Relaxed surfaces of KLiGdF5 (P21/c)

Miller indices refer to the conventional cell with roughly a = 6.5 Å, b = 11.7 Å, c = 6.3 Å, beta = 113.4°. A slab's termination, or an adsorbate's site, needn't be the most stable one. Unless it was free, the lattice is the bulk crystal's, which may come from another functional.

A (11-1) slab (60 F, 12 Gd, 12 K and 12 Li atoms, net moment 84 μB), relaxed in r2SCAN:
96
Lattice="7.0714 0 0 -3.3516 12.9244 0 0 0 29.2026" pbc="T T F"
F 3.126 0.898 7.746
F 2.02 7.365 7.769
K 0.289 1.502 8.009
K 4.94 7.948 8.008
Li 3.565 2.538 8.329
F 3.934 5.424 8.483
F -0.411 5.802 8.588
F 0.084 9.84 8.596
F -2.178 12.094 8.58
F 1.98 3.43 8.671
Li 1.69 8.855 8.8
F 2.205 12.614 8.799
F 3.272 9.74 8.953
F 5.23 2.925 9.064
Gd 1.775 5.663 9.131
Gd 0.018 12.047 9.112
Gd 5.279 4.948 10.301
Gd 3.545 11.446 10.35
F 3.63 0.839 10.543
Li 5.285 1.657 10.513
F 5.005 7.174 10.508
F 1.751 7.527 10.473
F 1.345 11.059 10.733
F 0.412 4.7 10.759
F -0.123 0.85 10.915
F 3.077 5.132 10.943
F -1.309 11.47 10.9
K 1.954 2.639 11.394
Li 3.454 7.737 11.37
K -0.354 9.049 11.469
F 3.848 9.516 11.639
F 4.934 3.059 11.651
F 5.471 5.369 12.629
F 3.257 11.798 12.674
Li -0.092 0.654 12.909
K 0.319 12.34 12.867
K 1.323 5.808 12.978
F 3.45 7.54 13.341
F 0.273 3.23 13.381
F 1.236 9.959 13.481
F 2.909 3.694 13.576
F 5.412 1.223 13.705
F -0.374 7.676 13.738
F -1.408 10.44 13.738
F 1.551 0.84 13.913
Gd 5.137 3.449 13.931
Li 5.121 6.729 13.86
Gd 3.459 9.836 13.915
Gd 1.566 2.754 15.271
F 5.153 5.363 15.29
Gd -0.108 9.291 15.287
Li -1.77 12.399 15.343
F 1.291 4.981 15.498
F 4.76 8.688 15.465
F 3.725 11.451 15.465
F 3.794 2.509 15.626
F 2.116 9.168 15.722
F -0.641 2.973 15.821
F -0.098 11.587 15.862
K 5.38 0.395 16.224
Li -0.276 5.549 16.294
K 3.033 6.788 16.336
F 0.094 7.33 16.528
F 1.232 0.834 16.573
F 1.769 3.144 17.552
F -0.496 9.612 17.563
K 3.706 10.078 17.734
K 4.749 3.565 17.808
Li -0.102 11.391 17.832
F 3.626 1.071 18.259
F -0.245 5.353 18.288
F 4.66 7.657 18.302
F 6.291 1.503 18.444
F 2.006 8.068 18.47
Li 1.418 4.546 18.69
F 3.073 5.364 18.66
F 1.601 11.601 18.73
F -1.653 11.954 18.694
Gd 1.424 1.255 18.901
Gd -0.194 7.682 18.853
Gd 4.929 0.54 20.071
F 1.473 3.278 20.139
Gd 3.333 7.081 20.091
F 0.079 9.387 20.249
F 1.147 6.514 20.403
Li 1.662 10.272 20.402
F 4.723 2.773 20.531
F 0.043 0.401 20.615
F -1.541 7.034 20.622
F 3.267 9.287 20.606
F 2.769 0.779 20.72
Li 3.138 3.665 20.873
K -0.658 4.701 21.194
K -1.588 11.18 21.195
F 1.331 11.762 21.433
F 3.577 5.305 21.457

A (100) slab (40 F, 8 Gd, 8 K and 8 Li atoms, net moment 56 μB), relaxed in r2SCAN:
64
Lattice="6.3395 0 0 0 11.7509 0 0 0 27.0537" pbc="T T F"
F 5.778 6.333 7.611
F 2.608 11.293 7.611
K 3.575 7.546 8.016
K 0.405 10.08 8.016
F 1.244 7.933 9.214
F 4.413 9.693 9.214
F 3.875 2.254 9.318
F 0.706 3.621 9.318
Gd 3.503 0.032 9.493
F 5.799 0.281 9.478
F 2.629 5.595 9.478
Gd 0.333 5.843 9.493
Li 5.482 2.857 10.064
Li 2.312 3.018 10.064
F 4.926 7.166 10.302
F 1.757 10.46 10.302
F 1.99 1.236 10.784
F 5.159 4.64 10.784
Li 1.499 8.678 10.918
Li 4.669 8.949 10.918
F 1.148 6.437 11.546
F 4.318 11.189 11.546
Gd 3.428 5.939 11.627
Gd 0.258 11.688 11.627
F 5.793 2.023 11.716
F 2.623 3.853 11.716
F 3.117 8.254 11.886
F 6.287 9.373 11.886
K 3.601 1.798 13.125
K 0.432 4.078 13.125
F 4.981 5.997 13.276
F 1.811 11.629 13.276
F 5.666 0.122 13.778
F 2.496 5.754 13.778
K 0.706 7.673 13.928
K 3.876 9.953 13.928
F 1.191 2.378 15.167
F 4.36 3.497 15.167
F 4.854 7.898 15.337
F 1.684 9.728 15.337
Gd 0.879 0.063 15.426
Gd 4.049 5.812 15.426
F 3.159 0.562 15.507
F 6.329 5.314 15.507
Li 2.808 2.802 16.136
Li 5.978 3.073 16.136
F 2.318 7.111 16.27
F 5.488 10.515 16.27
F 5.72 1.29 16.752
F 2.551 4.585 16.752
Li 5.165 8.733 16.99
Li 1.995 8.894 16.99
Gd 0.805 5.908 17.561
F 4.848 6.156 17.576
F 1.678 11.47 17.576
Gd 3.974 11.719 17.561
F 0.432 8.13 17.736
F 3.602 9.497 17.736
F 3.064 2.058 17.84
F 6.234 3.818 17.84
K 0.733 1.67 19.037
K 3.902 4.205 19.037
F 4.869 0.457 19.443
F 1.699 5.418 19.443

A (011) slab (40 F, 8 Gd, 8 K and 8 Li atoms, net moment 56 μB), relaxed in r2SCAN:
64
Lattice="6.5417 0 0 2.5206 13.1118 0 0 0 25.854" pbc="T T F"
F 4.327 8.067 8.092
F 3.145 11.463 8.102
F 1.25 4.637 8.302
F 2.822 0.997 8.474
K 5.243 5.638 8.483
K 7.15 12.169 8.627
Li 3.898 13.019 9.021
F 4.689 3.109 9.271
Gd 2.376 3.024 9.4
Li 1.73 6.16 9.428
Gd 3.738 9.7 9.361
F 6.026 9.943 9.396
F 0.547 1.552 9.543
F 2.067 8.034 9.685
F 3.118 5.131 10.037
F 4.144 11.83 10.479
F 6.682 6.49 10.554
F 8.481 10.395 10.678
F 5.23 0.027 10.916
F 0.9 3.662 11.034
F 3.298 2.16 11.244
Gd 5.617 2.213 11.223
F 4.603 8.703 11.181
Gd 6.933 8.74 11.178
Li 2.545 11.982 11.497
Li 6.853 5.201 11.913
K 3.84 6.399 12.151
K 5.588 12.823 12.361
F 0.686 1.18 12.492
F 5.331 4.188 12.485
F 6.476 10.366 12.663
F 1.968 8.346 12.764
F 6.074 7.556 13.09
F 1.566 5.535 13.191
F 4.836 1.609 13.362
F 2.711 11.713 13.369
K 2.454 3.078 13.493
K 4.202 9.503 13.703
Li 7.731 10.7 13.941
Li 5.498 3.919 14.357
F 2.224 0.63 14.61
Gd 6.447 0.576 14.631
F 3.439 7.198 14.673
Gd 7.651 7.161 14.676
F 7.142 12.239 14.82
F 6.833 2.762 14.938
F 6.102 5.506 15.176
F 7.902 9.411 15.3
F 3.898 4.071 15.375
F 4.924 10.77 15.816
F 5.976 7.867 16.169
F 4.974 1.238 16.311
Li 6.312 9.741 16.426
F 2.016 5.958 16.458
Gd 4.305 6.201 16.493
Gd 5.666 12.877 16.454
F 3.354 12.792 16.583
Li 4.144 2.882 16.832
K 0.892 3.733 17.227
F 2.7 1.792 17.38
K 2.799 10.263 17.371
F 6.792 11.264 17.552
F 4.898 4.439 17.752
F 3.715 7.835 17.762

A (010) slab (20 F, 4 Gd, 4 K and 4 Li atoms, net moment 28 μB), relaxed in r2SCAN with the first 12 atoms held:
32
Lattice="6.3395 0 0 -2.601 6.0024 0 0 0 27.0293" pbc="T T F"
Gd 0.255 4.098 11.342
F 1.808 5.747 11.405
F 4.295 3.995 11.735
F 1.725 2.756 12.563
K 0.113 0.336 13.078
F 4.244 1.741 13.374
F -0.111 4.334 13.655
Li 4.634 3.363 14.17
Li 1.464 3.363 14.312
F 3.059 4.334 14.827
F 1.074 1.741 15.108
K 3.283 0.336 15.404
F 0.561 1.503 8.066
Li 2.123 2.094 8.514
Li -0.76 2.415 8.794
F 3.859 1.671 9.013
F -0.576 4.153 9.275
K 3.597 5.527 9.494
F 2.022 3.245 9.999
F -0.545 1.985 10.887
F 1.928 0.256 11.194
Gd 3.486 1.899 11.285
F 4.863 2.738 15.925
F 1.139 3.986 16.727
Gd 0.279 1.909 17.145
F 5.084 0.266 17.214
F -1.374 5.757 17.171
Gd 3.429 4.071 17.265
F 2.494 1.998 17.759
F -0.999 3.193 18.466
K 0.514 5.564 18.946
F 2.778 4.493 19.255
